Relaxed crystal structures

Cs6KAgO2 (P-6m2), relaxed in r2SCAN:
{"group": "P-6m2", "cell": {"a": 9.132, "c": 7.377}, "sites": [["Cs", "3j", 0.1387, 0.8613, 0], ["Cs", "3k", 0.8635, 0.1365, 0.5], ["Ag", "1d", "1/3", "2/3", 0.5], ["K", "1e", "2/3", "1/3", 0], ["O", "2g", 0, 0, 0.2488]]}

Cs3AgO (R-3), relaxed in r2SCAN:
{"group": "R-3", "cell": {"a": 7.756, "c": 24.332}, "sites": [["Ag", "6c", 0, 0, 0.3768], ["O", "6c", 0, 0, 0.1676], ["Cs", "18f", 0.3296, 0.1445, 0.2404]]}

Cs3OF (R-3), relaxed in r2SCAN:
{"group": "R-3", "cell": {"a": 7.449, "c": 19.796}, "sites": [["F", "6c", 0, 0, 0.3574], ["O", "6c", 0, 0, 0.1541], ["Cs", "18f", 0.3101, 0.019, 0.2482]]}
